Relaxed point defects in ZnAl2SiN4 (I-42m)

Each is one defect in a periodic cell, named by the atoms that it adds and removes. Nearby atoms may have rearranged, and its site needn't be the most stable one. Unless it was free, the lattice is the bulk crystal's, which may come from another functional.

One N vacancy (Al24N47Si12Zn12, net moment 1 μB), relaxed in r2SCAN:
95
Lattice="-6.6121 -6.6121 -4.2492 6.6121 -6.6121 -4.2492 17.6322 -17.6322 0" pbc="T T T"
Si 15.455 -28.65 -8.474
Si 2.205 -15.416 -8.493
N 5.698 -18.886 -7.485
N 14.457 -27.673 -7.42
N 10.052 -23.272 -7.436
N 3.189 -16.407 -7.435
N 1.217 -14.436 -7.422
N -1.17 -11.977 -7.376
Al 15.415 -26.43 -6.371
Al 13.22 -24.237 -6.377
Al 17.625 -24.243 -6.367
Al 11.021 -22.037 -6.379
Al 8.813 -19.845 -6.368
Al 6.628 -17.645 -6.394
Al 4.411 -15.428 -6.377
Al 6.611 -13.217 -6.367
Al 4.392 -11.015 -6.365
Al 0.052 -10.915 -6.355
Al 2.145 -13.234 -6.286
N 14.197 -25.452 -5.312
N 18.615 -25.458 -5.314
N 12.244 -23.013 -5.322
N 16.642 -23.022 -5.306
N 9.805 -21.06 -5.311
N 14.21 -21.06 -5.32
N 7.835 -18.619 -5.316
N 12.234 -18.595 -5.342
N 5.398 -16.661 -5.333
N 9.788 -16.657 -5.326
N 3.431 -14.213 -5.311
N 7.838 -14.204 -5.322
N 5.382 -12.238 -5.317
N -0.999 -9.761 -5.307
N 3.435 -9.772 -5.325
Zn 2.082 -11.04 -4.397
Si 13.218 -22.03 -4.253
Zn 11.01 -19.803 -4.274
Zn 15.437 -19.831 -4.259
Si 4.42 -17.639 -4.259
Si 8.809 -17.63 -4.252
Si 13.222 -17.629 -4.258
Zn 6.608 -15.424 -4.257
Si 4.396 -13.217 -4.254
Si 8.821 -13.227 -4.251
Zn -2.184 -11.03 -4.252
Zn 6.613 -11.021 -4.251
Zn 11.029 -24.229 -4.243
Si 17.624 -22.039 -4.24
Zn 19.84 -19.844 -4.249
Zn 11.008 -15.449 -4.244
Zn 15.432 -15.443 -4.246
Si 0 -8.8 -4.243
Si 4.412 -8.808 -4.25
Zn -2.227 -6.601 -4.224
Zn 2.207 -6.615 -4.23
N 16.644 -21.059 -3.175
N 12.248 -21 -3.232
N 9.79 -18.603 -3.18
N 14.213 -18.601 -3.191
N 18.618 -18.617 -3.184
N 12.244 -16.66 -3.172
N 7.832 -16.645 -3.185
N 5.38 -14.192 -3.182
N 9.803 -14.208 -3.184
N 3.371 -12.23 -3.228
N 7.84 -12.247 -3.184
N 0.982 -9.796 -3.191
N 5.387 -9.799 -3.19
N -0.981 -7.824 -3.174
N 3.439 -7.828 -3.173
N 0.98 -5.382 -3.173
N 14.22 -14.272 -3.115
N -3.476 -5.391 -3.145
Al 11.051 -13.235 -2.151
Al 4.383 -11.016 -2.156
Al 13.232 -19.819 -2.128
Al 17.633 -19.834 -2.121
Al 15.44 -17.632 -2.124
Al 13.228 -15.467 -2.079
Al 8.817 -15.427 -2.125
Al 6.611 -13.22 -2.127
Al 8.825 -11.024 -2.132
Al 2.209 -8.817 -2.132
Al 6.614 -8.827 -2.13
Al 4.421 -6.607 -2.11
Al 2.207 -4.404 -2.116
N 16.421 -18.845 -1.061
N 12 -14.456 -1.062
N 10.063 -12.008 -1.091
N 7.598 -10.045 -1.076
N 5.615 -7.626 -1.072
N 3.19 -5.629 -1.064
N 1.226 -3.178 -1.062
N 14.475 -16.428 -1.03
Si 6.692 -6.726 -0.025
